Relaxed structures from a DFT study of an adlayer of NH3 on N-terminated ε-TaN(10-11)

They can include metastable forms and reference structures, such as a clean host or a free molecule. Learned potentials proposed many of the starting structures, and made any amorphous part.

A slab (H3N49Ta48), relaxed in rev-vdW-DF2 with the first 56 atoms held:
100
Lattice="10.7408 0 0 0 10.4199 0 0 0 25" pbc="T T F"
N 3.712 1.023 6
N 9.083 3.628 6
N 3.712 6.233 6
N 9.083 8.838 6
Ta 5.541 0 6.553
Ta 0.17 2.605 6.553
Ta 5.541 5.21 6.553
Ta 0.17 7.815 6.553
Ta 2.224 0 6.961
N 7.594 0.559 6.961
Ta 7.594 2.605 6.961
N 2.224 3.164 6.961
Ta 2.224 5.21 6.961
N 7.594 5.769 6.961
Ta 7.594 7.815 6.961
N 2.224 8.374 6.961
Ta 9.648 0 7.369
Ta 4.277 2.605 7.369
Ta 9.648 5.21 7.369
Ta 4.277 7.815 7.369
N 0.735 1.023 7.922
N 6.106 3.628 7.922
N 0.735 6.233 7.922
N 6.106 8.838 7.922
N 5.292 1.023 8.447
N 10.662 3.628 8.447
N 5.292 6.233 8.447
N 10.662 8.838 8.447
Ta 7.12 0 9
Ta 1.75 2.605 9
Ta 7.12 5.21 9
Ta 1.75 7.815 9
Ta 3.803 0 9.408
N 9.174 0.559 9.408
Ta 9.174 2.605 9.408
N 3.803 3.164 9.408
Ta 3.803 5.21 9.408
N 9.174 5.769 9.408
Ta 9.174 7.815 9.408
N 3.803 8.374 9.408
Ta 0.486 0 9.816
Ta 5.857 2.605 9.816
Ta 0.486 5.21 9.816
Ta 5.857 7.815 9.816
N 2.315 1.023 10.369
N 7.685 3.628 10.369
N 2.315 6.233 10.369
N 7.685 8.838 10.369
N 6.872 1.023 10.894
N 1.501 3.628 10.894
N 6.872 6.233 10.894
N 1.501 8.838 10.894
Ta 8.7 0 11.447
Ta 3.33 2.605 11.447
Ta 8.7 5.21 11.447
Ta 3.33 7.815 11.447
Ta 5.384 5.2 11.846
Ta 0.019 7.801 11.85
N 0.007 0.554 11.857
Ta 0.015 2.595 11.851
N 5.385 3.161 11.859
N 0.012 5.761 11.858
N 5.378 8.364 11.855
Ta 5.391 10.405 11.852
Ta 7.446 2.607 12.269
Ta 2.066 5.207 12.266
Ta 7.436 7.81 12.264
Ta 2.066 10.418 12.269
N 3.907 1.022 12.797
N 9.274 3.634 12.794
N 3.899 6.232 12.794
N 9.274 8.835 12.794
N 3.042 3.603 13.337
N 8.414 6.212 13.33
N 3.041 8.817 13.34
N 8.413 1.001 13.353
Ta 10.346 0.018 13.934
Ta 4.983 2.635 13.933
Ta 10.349 5.219 13.932
Ta 4.972 7.836 13.934
N 1.636 0.587 14.326
Ta 1.489 2.596 14.265
N 6.989 3.226 14.284
Ta 6.856 5.226 14.261
N 1.63 5.799 14.319
Ta 1.492 7.809 14.27
N 7.004 8.387 14.323
Ta 6.862 10.395 14.256
Ta 3.741 0.033 14.594
Ta 3.727 5.238 14.595
Ta 9.102 7.84 14.593
Ta 9.083 2.618 14.659
N 5.395 0.985 15.164
N 0.011 3.581 15.155
N 5.364 6.196 15.162
N 0.003 8.794 15.162
H 7.361 2.19 16.822
N 8.35 2.471 16.813
H 8.426 3.392 17.26
H 8.883 1.797 17.368

A slab (H12N52Ta48), relaxed in rev-vdW-DF2 with the first 56 atoms held:
112
Lattice="10.7408 0 0 0 10.4199 0 0 0 25" pbc="T T F"
N 3.712 1.023 6
N 9.083 3.628 6
N 3.712 6.233 6
N 9.083 8.838 6
Ta 5.541 0 6.553
Ta 0.17 2.605 6.553
Ta 5.541 5.21 6.553
Ta 0.17 7.815 6.553
Ta 2.224 0 6.961
N 7.594 0.559 6.961
Ta 7.594 2.605 6.961
N 2.224 3.164 6.961
Ta 2.224 5.21 6.961
N 7.594 5.769 6.961
Ta 7.594 7.815 6.961
N 2.224 8.374 6.961
Ta 9.648 0 7.369
Ta 4.277 2.605 7.369
Ta 9.648 5.21 7.369
Ta 4.277 7.815 7.369
N 0.735 1.023 7.922
N 6.106 3.628 7.922
N 0.735 6.233 7.922
N 6.106 8.838 7.922
N 5.292 1.023 8.447
N 10.662 3.628 8.447
N 5.292 6.233 8.447
N 10.662 8.838 8.447
Ta 7.12 0 9
Ta 1.75 2.605 9
Ta 7.12 5.21 9
Ta 1.75 7.815 9
Ta 3.803 0 9.408
N 9.174 0.559 9.408
Ta 9.174 2.605 9.408
N 3.803 3.164 9.408
Ta 3.803 5.21 9.408
N 9.174 5.769 9.408
Ta 9.174 7.815 9.408
N 3.803 8.374 9.408
Ta 0.486 0 9.816
Ta 5.857 2.605 9.816
Ta 0.486 5.21 9.816
Ta 5.857 7.815 9.816
N 2.315 1.023 10.369
N 7.685 3.628 10.369
N 2.315 6.233 10.369
N 7.685 8.838 10.369
N 6.872 1.023 10.894
N 1.501 3.628 10.894
N 6.872 6.233 10.894
N 1.501 8.838 10.894
Ta 8.7 0 11.447
Ta 3.33 2.605 11.447
Ta 8.7 5.21 11.447
Ta 3.33 7.815 11.447
Ta 0.011 2.596 11.845
Ta 5.382 5.201 11.845
Ta 0.011 7.806 11.845
Ta 5.381 10.411 11.845
N 0.013 0.555 11.86
N 5.384 3.16 11.86
N 0.013 5.765 11.86
N 5.384 8.37 11.86
Ta 7.445 2.603 12.264
Ta 2.074 5.208 12.264
Ta 7.445 7.813 12.264
Ta 2.074 10.418 12.264
N 3.902 1.028 12.796
N 9.273 3.633 12.796
N 3.903 6.238 12.796
N 9.273 8.842 12.796
N 8.415 1.001 13.346
N 3.045 3.606 13.346
N 8.415 6.211 13.346
N 3.045 8.816 13.346
Ta 10.339 0.01 13.933
Ta 4.969 2.615 13.933
Ta 10.339 5.22 13.933
Ta 4.969 7.825 13.933
Ta 1.481 2.591 14.245
Ta 6.852 5.196 14.245
Ta 1.481 7.801 14.245
Ta 6.852 10.406 14.245
N 1.614 0.59 14.277
N 6.985 3.195 14.277
N 1.614 5.8 14.277
N 6.984 8.405 14.277
Ta 3.711 0.005 14.651
Ta 9.082 2.61 14.651
Ta 3.712 5.215 14.651
Ta 9.082 7.82 14.651
N 5.391 0.974 15.172
N 0.021 3.579 15.171
N 5.391 6.184 15.172
N 0.02 8.789 15.172
H 7.312 2.172 16.735
H 1.94 4.758 16.73
H 7.311 7.367 16.731
H 1.94 9.986 16.733
N 8.28 2.516 16.791
N 2.905 5.114 16.789
N 8.276 7.721 16.79
N 2.909 10.328 16.791
H 2.902 0.858 17.182
H 8.271 3.466 17.179
H 2.88 6.066 17.175
H 8.254 8.672 17.175
H 8.823 1.901 17.402
H 3.451 4.508 17.404
H 8.822 7.114 17.404
H 3.45 9.71 17.4

A slab (H12N52Ta48), relaxed in rev-vdW-DF2 with the first 56 atoms held:
112
Lattice="10.7408 0 0 0 10.4199 0 0 0 25" pbc="T T F"
N 3.712 1.023 6
N 9.083 3.628 6
N 3.712 6.233 6
N 9.083 8.838 6
Ta 5.541 0 6.553
Ta 0.17 2.605 6.553
Ta 5.541 5.21 6.553
Ta 0.17 7.815 6.553
Ta 2.224 0 6.961
N 7.594 0.559 6.961
Ta 7.594 2.605 6.961
N 2.224 3.164 6.961
Ta 2.224 5.21 6.961
N 7.594 5.769 6.961
Ta 7.594 7.815 6.961
N 2.224 8.374 6.961
Ta 9.648 0 7.369
Ta 4.277 2.605 7.369
Ta 9.648 5.21 7.369
Ta 4.277 7.815 7.369
N 0.735 1.023 7.922
N 6.106 3.628 7.922
N 0.735 6.233 7.922
N 6.106 8.838 7.922
N 5.292 1.023 8.447
N 10.662 3.628 8.447
N 5.292 6.233 8.447
N 10.662 8.838 8.447
Ta 7.12 0 9
Ta 1.75 2.605 9
Ta 7.12 5.21 9
Ta 1.75 7.815 9
Ta 3.803 0 9.408
N 9.174 0.559 9.408
Ta 9.174 2.605 9.408
N 3.803 3.164 9.408
Ta 3.803 5.21 9.408
N 9.174 5.769 9.408
Ta 9.174 7.815 9.408
N 3.803 8.374 9.408
Ta 0.486 0 9.816
Ta 5.857 2.605 9.816
Ta 0.486 5.21 9.816
Ta 5.857 7.815 9.816
N 2.315 1.023 10.369
N 7.685 3.628 10.369
N 2.315 6.233 10.369
N 7.685 8.838 10.369
N 6.872 1.023 10.894
N 1.501 3.628 10.894
N 6.872 6.233 10.894
N 1.501 8.838 10.894
Ta 8.7 0 11.447
Ta 3.33 2.605 11.447
Ta 8.7 5.21 11.447
Ta 3.33 7.815 11.447
Ta 0.016 2.592 11.844
Ta 0.011 7.805 11.844
Ta 5.38 10.415 11.844
N 0.016 0.55 11.856
N 5.381 3.164 11.86
Ta 5.387 5.203 11.854
N 0.01 5.766 11.86
N 5.385 8.373 11.858
Ta 7.437 2.606 12.267
Ta 2.071 5.21 12.266
Ta 7.442 7.813 12.27
Ta 2.077 10.416 12.259
N 3.9 1.028 12.789
N 9.277 3.628 12.79
N 3.906 6.237 12.8
N 9.271 8.839 12.798
N 8.42 0.996 13.322
N 3.049 3.612 13.347
N 3.048 8.815 13.343
N 8.396 6.2 13.355
Ta 10.348 0.011 13.925
Ta 4.967 2.614 13.931
Ta 10.327 5.229 13.937
Ta 4.981 7.821 13.933
Ta 1.491 2.595 14.245
Ta 1.48 7.803 14.24
Ta 6.852 0.018 14.262
N 1.617 0.596 14.269
N 7.016 3.145 14.312
N 1.607 5.805 14.275
N 6.989 8.43 14.288
Ta 6.908 5.175 14.365
Ta 3.701 0.013 14.65
Ta 9.119 2.604 14.583
Ta 3.707 5.23 14.659
Ta 9.076 7.825 14.652
N 5.365 0.979 15.17
N 0.015 3.575 15.184
N 5.349 6.216 15.187
N 0.027 8.794 15.164
H 1.831 4.748 16.64
H 6.658 3.657 16.732
N 7.033 4.614 16.675
H 1.921 9.944 16.718
N 2.801 5.077 16.767
N 8.378 7.999 16.821
N 2.879 10.318 16.781
H 7.373 7.794 16.869
H 7.973 4.631 17.082
H 8.517 8.99 17.061
H 2.83 0.852 17.159
H 6.408 5.244 17.189
H 2.772 6.014 17.188
H 3.286 4.435 17.398
H 3.43 9.731 17.41
H 8.889 7.417 17.489

A slab (H15N53Ta48), relaxed in rev-vdW-DF2 with the first 56 atoms held:
116
Lattice="10.7408 0 0 0 10.4199 0 0 0 25" pbc="T T F"
N 3.712 1.023 6
N 9.083 3.628 6
N 3.712 6.233 6
N 9.083 8.838 6
Ta 5.541 0 6.553
Ta 0.17 2.605 6.553
Ta 5.541 5.21 6.553
Ta 0.17 7.815 6.553
Ta 2.224 0 6.961
N 7.594 0.559 6.961
Ta 7.594 2.605 6.961
N 2.224 3.164 6.961
Ta 2.224 5.21 6.961
N 7.594 5.769 6.961
Ta 7.594 7.815 6.961
N 2.224 8.374 6.961
Ta 9.648 0 7.369
Ta 4.277 2.605 7.369
Ta 9.648 5.21 7.369
Ta 4.277 7.815 7.369
N 0.735 1.023 7.922
N 6.106 3.628 7.922
N 0.735 6.233 7.922
N 6.106 8.838 7.922
N 5.292 1.023 8.447
N 10.662 3.628 8.447
N 5.292 6.233 8.447
N 10.662 8.838 8.447
Ta 7.12 0 9
Ta 1.75 2.605 9
Ta 7.12 5.21 9
Ta 1.75 7.815 9
Ta 3.803 0 9.408
N 9.174 0.559 9.408
Ta 9.174 2.605 9.408
N 3.803 3.164 9.408
Ta 3.803 5.21 9.408
N 9.174 5.769 9.408
Ta 9.174 7.815 9.408
N 3.803 8.374 9.408
Ta 0.486 0 9.816
Ta 5.857 2.605 9.816
Ta 0.486 5.21 9.816
Ta 5.857 7.815 9.816
N 2.315 1.023 10.369
N 7.685 3.628 10.369
N 2.315 6.233 10.369
N 7.685 8.838 10.369
N 6.872 1.023 10.894
N 1.501 3.628 10.894
N 6.872 6.233 10.894
N 1.501 8.838 10.894
Ta 8.7 0 11.447
Ta 3.33 2.605 11.447
Ta 8.7 5.21 11.447
Ta 3.33 7.815 11.447
Ta 0.011 2.598 11.843
Ta 5.384 5.199 11.846
Ta 5.38 10.411 11.843
N 0.013 0.555 11.854
N 5.384 3.156 11.855
N 0.015 5.77 11.866
Ta 0.015 7.809 11.852
N 5.382 8.371 11.86
Ta 7.448 2.601 12.259
Ta 2.075 5.216 12.273
Ta 7.441 7.814 12.263
Ta 2.071 10.413 12.266
N 3.898 1.024 12.796
N 9.274 3.634 12.791
N 3.907 6.24 12.791
N 9.271 8.841 12.796
N 8.417 1.002 13.341
N 3.048 3.602 13.339
N 8.421 6.214 13.348
N 3.028 8.805 13.352
Ta 10.34 0.006 13.926
Ta 4.975 2.611 13.922
Ta 10.345 5.221 13.936
Ta 4.963 7.824 13.935
Ta 1.478 2.595 14.244
Ta 6.864 5.19 14.238
Ta 6.85 10.412 14.242
N 1.614 0.589 14.282
N 6.99 3.189 14.272
N 1.641 5.774 14.303
N 6.975 8.413 14.268
Ta 1.527 7.797 14.354
Ta 3.703 0.005 14.648
Ta 9.078 2.613 14.647
Ta 3.74 5.199 14.635
Ta 9.065 7.832 14.657
N 5.393 0.979 15.168
N 0.016 3.573 15.172
N 5.408 6.181 15.173
N 10.697 8.83 15.177
H 7.183 7.31 16.614
H 7.318 2.147 16.732
H 1.011 6.436 16.748
N 1.532 7.324 16.693
N 2.998 0.077 16.828
N 8.282 2.506 16.789
N 8.136 7.681 16.757
H 1.977 10.384 16.837
N 3.274 4.686 16.854
H 3.899 3.879 16.97
H 2.31 4.351 16.977
H 0.948 8.053 17.114
H 3.227 1.01 17.19
H 8.259 3.457 17.177
H 2.429 7.249 17.18
H 8.056 8.627 17.152
H 8.831 1.898 17.401
H 8.631 7.075 17.415
H 3.436 9.79 17.423
H 3.506 5.385 17.573

A slab (H15N53Ta48), relaxed in rev-vdW-DF2 with the first 56 atoms held:
116
Lattice="10.7408 0 0 0 10.4199 0 0 0 25" pbc="T T F"
N 3.712 1.023 6
N 9.083 3.628 6
N 3.712 6.233 6
N 9.083 8.838 6
Ta 5.541 0 6.553
Ta 0.17 2.605 6.553
Ta 5.541 5.21 6.553
Ta 0.17 7.815 6.553
Ta 2.224 0 6.961
N 7.594 0.559 6.961
Ta 7.594 2.605 6.961
N 2.224 3.164 6.961
Ta 2.224 5.21 6.961
N 7.594 5.769 6.961
Ta 7.594 7.815 6.961
N 2.224 8.374 6.961
Ta 9.648 0 7.369
Ta 4.277 2.605 7.369
Ta 9.648 5.21 7.369
Ta 4.277 7.815 7.369
N 0.735 1.023 7.922
N 6.106 3.628 7.922
N 0.735 6.233 7.922
N 6.106 8.838 7.922
N 5.292 1.023 8.447
N 10.662 3.628 8.447
N 5.292 6.233 8.447
N 10.662 8.838 8.447
Ta 7.12 0 9
Ta 1.75 2.605 9
Ta 7.12 5.21 9
Ta 1.75 7.815 9
Ta 3.803 0 9.408
N 9.174 0.559 9.408
Ta 9.174 2.605 9.408
N 3.803 3.164 9.408
Ta 3.803 5.21 9.408
N 9.174 5.769 9.408
Ta 9.174 7.815 9.408
N 3.803 8.374 9.408
Ta 0.486 0 9.816
Ta 5.857 2.605 9.816
Ta 0.486 5.21 9.816
Ta 5.857 7.815 9.816
N 2.315 1.023 10.369
N 7.685 3.628 10.369
N 2.315 6.233 10.369
N 7.685 8.838 10.369
N 6.872 1.023 10.894
N 1.501 3.628 10.894
N 6.872 6.233 10.894
N 1.501 8.838 10.894
Ta 8.7 0 11.447
Ta 3.33 2.605 11.447
Ta 8.7 5.21 11.447
Ta 3.33 7.815 11.447
Ta 0.008 2.598 11.847
N 5.381 3.159 11.848
Ta 5.385 5.2 11.846
Ta 0.013 7.804 11.844
Ta 5.386 10.406 11.847
N 0.013 0.555 11.861
N 0.017 5.763 11.857
N 5.382 8.364 11.865
Ta 7.439 2.604 12.273
Ta 2.076 5.201 12.265
Ta 7.443 7.819 12.264
Ta 2.073 10.418 12.259
N 3.905 1.022 12.793
N 9.264 3.634 12.797
N 3.902 6.224 12.807
N 9.276 8.842 12.794
N 8.423 6.225 13.33
N 3.051 8.819 13.332
N 8.412 0.999 13.351
N 3.051 3.597 13.394
Ta 10.337 0.007 13.934
Ta 4.965 2.569 13.88
Ta 10.329 5.217 13.928
Ta 4.955 7.8 13.948
Ta 6.884 5.208 14.228
Ta 1.499 7.803 14.235
N 1.609 0.583 14.273
Ta 1.474 2.588 14.255
N 6.966 3.196 14.308
N 1.6 5.794 14.262
N 6.986 8.395 14.28
Ta 6.864 10.39 14.257
Ta 9.081 2.619 14.656
Ta 3.66 5.258 14.673
Ta 9.087 7.825 14.654
Ta 3.693 10.409 14.655
N 5.388 0.951 15.182
N 0.017 3.59 15.171
N 5.421 6.155 15.186
N 0.031 8.782 15.17
H 5.055 2.561 16.218
N 4.622 3.52 16.261
H 5.302 4.168 16.695
H 2.832 6.766 16.717
H 7.307 7.363 16.716
H 1.91 9.843 16.681
H 3.78 3.408 16.838
H 1.841 5.432 16.823
N 2.823 5.734 16.784
N 8.278 7.698 16.792
N 2.834 10.29 16.786
N 8.481 2.537 16.86
H 7.616 1.999 16.982
H 2.684 0.81 17.171
H 8.338 3.499 17.193
H 8.274 8.637 17.208
H 9.226 2.096 17.407
H 8.806 7.06 17.392
H 3.4 9.739 17.436
H 3.305 5.465 17.649

A slab (H15N53Ta48), relaxed in rev-vdW-DF2 with the first 56 atoms held:
116
Lattice="10.7408 0 0 0 10.4199 0 0 0 25" pbc="T T F"
N 3.712 1.023 6
N 9.083 3.628 6
N 3.712 6.233 6
N 9.083 8.838 6
Ta 5.541 0 6.553
Ta 0.17 2.605 6.553
Ta 5.541 5.21 6.553
Ta 0.17 7.815 6.553
Ta 2.224 0 6.961
N 7.594 0.559 6.961
Ta 7.594 2.605 6.961
N 2.224 3.164 6.961
Ta 2.224 5.21 6.961
N 7.594 5.769 6.961
Ta 7.594 7.815 6.961
N 2.224 8.374 6.961
Ta 9.648 0 7.369
Ta 4.277 2.605 7.369
Ta 9.648 5.21 7.369
Ta 4.277 7.815 7.369
N 0.735 1.023 7.922
N 6.106 3.628 7.922
N 0.735 6.233 7.922
N 6.106 8.838 7.922
N 5.292 1.023 8.447
N 10.662 3.628 8.447
N 5.292 6.233 8.447
N 10.662 8.838 8.447
Ta 7.12 0 9
Ta 1.75 2.605 9
Ta 7.12 5.21 9
Ta 1.75 7.815 9
Ta 3.803 0 9.408
N 9.174 0.559 9.408
Ta 9.174 2.605 9.408
N 3.803 3.164 9.408
Ta 3.803 5.21 9.408
N 9.174 5.769 9.408
Ta 9.174 7.815 9.408
N 3.803 8.374 9.408
Ta 0.486 0 9.816
Ta 5.857 2.605 9.816
Ta 0.486 5.21 9.816
Ta 5.857 7.815 9.816
N 2.315 1.023 10.369
N 7.685 3.628 10.369
N 2.315 6.233 10.369
N 7.685 8.838 10.369
N 6.872 1.023 10.894
N 1.501 3.628 10.894
N 6.872 6.233 10.894
N 1.501 8.838 10.894
Ta 8.7 0 11.447
Ta 3.33 2.605 11.447
Ta 8.7 5.21 11.447
Ta 3.33 7.815 11.447
N 0.011 0.554 11.848
Ta 0.015 2.596 11.846
Ta 5.383 5.199 11.844
Ta 0.015 7.801 11.847
Ta 5.378 10.412 11.848
N 5.387 3.158 11.858
N 0.012 5.759 11.865
N 5.383 8.37 11.861
Ta 7.447 2.596 12.266
Ta 2.073 5.214 12.264
Ta 7.443 7.813 12.259
Ta 2.068 10.419 12.274
N 3.894 1.029 12.797
N 9.272 3.619 12.807
N 3.905 6.237 12.794
N 9.276 8.837 12.793
N 3.053 3.62 13.329
N 8.421 6.215 13.331
N 8.422 0.992 13.394
N 3.041 8.814 13.351
Ta 4.959 2.612 13.929
Ta 10.326 5.196 13.948
Ta 4.967 7.822 13.934
Ta 10.335 10.384 13.88
Ta 1.514 2.604 14.229
Ta 6.87 5.197 14.234
N 1.596 0.593 14.308
N 6.97 3.188 14.263
N 1.617 5.789 14.28
Ta 1.493 7.785 14.257
N 6.979 8.399 14.273
Ta 6.844 10.404 14.256
Ta 3.71 0.014 14.656
Ta 9.03 2.653 14.673
Ta 3.717 5.221 14.653
Ta 9.063 7.804 14.655
N 5.386 0.984 15.171
N 0.05 3.551 15.185
N 5.403 6.178 15.17
N 0.017 8.767 15.182
H 10.415 10.377 16.218
N 9.986 0.918 16.261
H 10.668 1.562 16.698
H 8.245 4.183 16.714
H 1.947 4.791 16.734
H 7.28 7.231 16.678
H 9.143 0.807 16.838
H 7.222 2.874 16.832
N 8.211 3.152 16.785
N 2.924 5.11 16.797
N 8.2 7.684 16.785
N 3.1 10.351 16.858
H 2.24 9.803 16.973
H 2.942 0.892 17.186
H 2.941 6.05 17.211
H 8.043 8.624 17.167
H 3.449 4.465 17.392
H 8.768 7.139 17.438
H 3.844 9.92 17.413
H 8.692 2.874 17.649

A slab (H18N54Ta48), relaxed in rev-vdW-DF2 with the first 56 atoms held:
120
Lattice="10.7408 0 0 0 10.4199 0 0 0 25" pbc="T T F"
N 3.712 1.023 6
N 9.083 3.628 6
N 3.712 6.233 6
N 9.083 8.838 6
Ta 5.541 0 6.553
Ta 0.17 2.605 6.553
Ta 5.541 5.21 6.553
Ta 0.17 7.815 6.553
Ta 2.224 0 6.961
N 7.594 0.559 6.961
Ta 7.594 2.605 6.961
N 2.224 3.164 6.961
Ta 2.224 5.21 6.961
N 7.594 5.769 6.961
Ta 7.594 7.815 6.961
N 2.224 8.374 6.961
Ta 9.648 0 7.369
Ta 4.277 2.605 7.369
Ta 9.648 5.21 7.369
Ta 4.277 7.815 7.369
N 0.735 1.023 7.922
N 6.106 3.628 7.922
N 0.735 6.233 7.922
N 6.106 8.838 7.922
N 5.292 1.023 8.447
N 10.662 3.628 8.447
N 5.292 6.233 8.447
N 10.662 8.838 8.447
Ta 7.12 0 9
Ta 1.75 2.605 9
Ta 7.12 5.21 9
Ta 1.75 7.815 9
Ta 3.803 0 9.408
N 9.174 0.559 9.408
Ta 9.174 2.605 9.408
N 3.803 3.164 9.408
Ta 3.803 5.21 9.408
N 9.174 5.769 9.408
Ta 9.174 7.815 9.408
N 3.803 8.374 9.408
Ta 0.486 0 9.816
Ta 5.857 2.605 9.816
Ta 0.486 5.21 9.816
Ta 5.857 7.815 9.816
N 2.315 1.023 10.369
N 7.685 3.628 10.369
N 2.315 6.233 10.369
N 7.685 8.838 10.369
N 6.872 1.023 10.894
N 1.501 3.628 10.894
N 6.872 6.233 10.894
N 1.501 8.838 10.894
Ta 8.7 0 11.447
Ta 3.33 2.605 11.447
Ta 8.7 5.21 11.447
Ta 3.33 7.815 11.447
Ta 0.009 2.597 11.84
N 5.384 3.154 11.849
Ta 5.384 5.199 11.842
Ta 5.383 10.414 11.848
N 0.012 0.555 11.854
N 0.016 5.767 11.861
Ta 0.017 7.807 11.853
N 5.384 8.377 11.867
Ta 7.446 2.596 12.26
Ta 2.079 5.216 12.268
Ta 7.441 7.823 12.272
Ta 2.067 10.413 12.264
N 3.896 1.021 12.794
N 9.271 3.631 12.79
N 3.911 6.242 12.786
N 9.275 8.844 12.791
N 8.402 0.992 13.344
N 3.051 3.603 13.334
N 8.423 6.209 13.343
N 3.034 8.807 13.357
Ta 10.335 0.006 13.927
Ta 4.975 2.604 13.915
Ta 10.352 5.22 13.928
Ta 4.971 7.827 13.941
Ta 1.478 2.6 14.238
Ta 6.859 5.184 14.229
N 1.604 0.595 14.272
N 6.992 3.179 14.277
N 1.648 5.771 14.298
N 7 8.396 14.295
Ta 6.894 10.415 14.347
Ta 1.534 7.792 14.35
Ta 9.072 2.614 14.643
Ta 3.74 5.201 14.63
Ta 9.094 7.818 14.641
Ta 3.684 0.02 14.655
N 5.324 1.02 15.173
N 0.023 3.579 15.164
N 5.411 6.173 15.172
N 10.705 8.827 15.186
H 7.331 6.972 16.7
N 1.585 7.323 16.689
N 6.944 9.997 16.695
H 1.827 10.3 16.717
N 2.836 0.072 16.798
N 8.414 2.682 16.838
H 1.126 6.403 16.756
N 8.337 7.203 16.771
H 6.341 9.165 16.792
H 7.387 2.649 16.875
N 3.297 4.669 16.852
H 8.836 6.323 16.937
H 3.939 3.876 16.97
H 2.341 4.309 16.977
H 6.439 0.362 17.119
H 2.945 1.036 17.139
H 2.502 7.304 17.145
H 0.97 8.013 17.133
H 8.728 3.582 17.22
H 7.845 9.852 17.158
H 8.808 1.929 17.407
H 3.26 9.85 17.471
H 3.51 5.372 17.573
H 8.495 7.823 17.578

A slab (H18N54Ta48), relaxed in rev-vdW-DF2 with the first 56 atoms held:
120
Lattice="10.7408 0 0 0 10.4199 0 0 0 25" pbc="T T F"
N 3.712 1.023 6
N 9.083 3.628 6
N 3.712 6.233 6
N 9.083 8.838 6
Ta 5.541 0 6.553
Ta 0.17 2.605 6.553
Ta 5.541 5.21 6.553
Ta 0.17 7.815 6.553
Ta 2.224 0 6.961
N 7.594 0.559 6.961
Ta 7.594 2.605 6.961
N 2.224 3.164 6.961
Ta 2.224 5.21 6.961
N 7.594 5.769 6.961
Ta 7.594 7.815 6.961
N 2.224 8.374 6.961
Ta 9.648 0 7.369
Ta 4.277 2.605 7.369
Ta 9.648 5.21 7.369
Ta 4.277 7.815 7.369
N 0.735 1.023 7.922
N 6.106 3.628 7.922
N 0.735 6.233 7.922
N 6.106 8.838 7.922
N 5.292 1.023 8.447
N 10.662 3.628 8.447
N 5.292 6.233 8.447
N 10.662 8.838 8.447
Ta 7.12 0 9
Ta 1.75 2.605 9
Ta 7.12 5.21 9
Ta 1.75 7.815 9
Ta 3.803 0 9.408
N 9.174 0.559 9.408
Ta 9.174 2.605 9.408
N 3.803 3.164 9.408
Ta 3.803 5.21 9.408
N 9.174 5.769 9.408
Ta 9.174 7.815 9.408
N 3.803 8.374 9.408
Ta 0.486 0 9.816
Ta 5.857 2.605 9.816
Ta 0.486 5.21 9.816
Ta 5.857 7.815 9.816
N 2.315 1.023 10.369
N 7.685 3.628 10.369
N 2.315 6.233 10.369
N 7.685 8.838 10.369
N 6.872 1.023 10.894
N 1.501 3.628 10.894
N 6.872 6.233 10.894
N 1.501 8.838 10.894
Ta 8.7 0 11.447
Ta 3.33 2.605 11.447
Ta 8.7 5.21 11.447
Ta 3.33 7.815 11.447
Ta 5.382 5.197 11.843
Ta 5.382 10.407 11.842
N 0.016 0.561 11.859
Ta 0.016 2.601 11.851
N 5.381 3.157 11.856
N 0.016 5.771 11.859
Ta 0.016 7.811 11.851
N 5.381 8.367 11.856
Ta 2.072 0 12.275
Ta 7.445 2.603 12.257
Ta 2.072 5.21 12.275
Ta 7.444 7.813 12.257
N 3.903 1.024 12.792
N 9.273 3.633 12.79
N 3.903 6.234 12.792
N 9.273 8.843 12.79
N 8.424 1.006 13.34
N 3.029 3.589 13.348
N 8.424 6.216 13.34
N 3.029 8.799 13.348
Ta 10.345 0.01 13.926
Ta 4.969 2.609 13.925
Ta 10.345 5.22 13.926
Ta 4.969 7.819 13.925
Ta 6.864 5.195 14.23
Ta 6.864 10.405 14.23
N 1.641 0.565 14.307
N 6.98 3.196 14.262
N 1.641 5.775 14.307
N 6.98 8.406 14.263
Ta 1.523 2.591 14.358
Ta 1.523 7.801 14.358
Ta 3.73 5.195 14.634
Ta 3.73 10.405 14.634
Ta 9.06 2.626 14.652
Ta 9.059 7.836 14.652
N 5.416 0.974 15.161
N 10.689 3.62 15.173
N 5.416 6.184 15.162
N 10.688 8.83 15.173
H 7.188 2.096 16.61
H 7.19 7.3 16.611
H 0.876 1.207 16.686
N 1.437 2.074 16.71
H 0.89 6.414 16.691
N 1.442 7.287 16.71
N 8.142 2.461 16.757
N 8.142 7.673 16.757
N 3.495 4.896 16.925
N 3.499 10.11 16.926
H 4.073 4.048 17.007
H 4.066 9.256 17.007
H 0.841 2.812 17.1
H 0.841 8.022 17.097
H 8.068 3.403 17.164
H 8.06 8.617 17.158
H 2.27 1.94 17.291
H 2.573 4.7 17.327
H 2.278 7.163 17.289
H 2.577 9.927 17.334
H 3.976 0.441 17.443
H 8.632 1.845 17.409
H 3.96 5.651 17.448
H 8.635 7.064 17.413
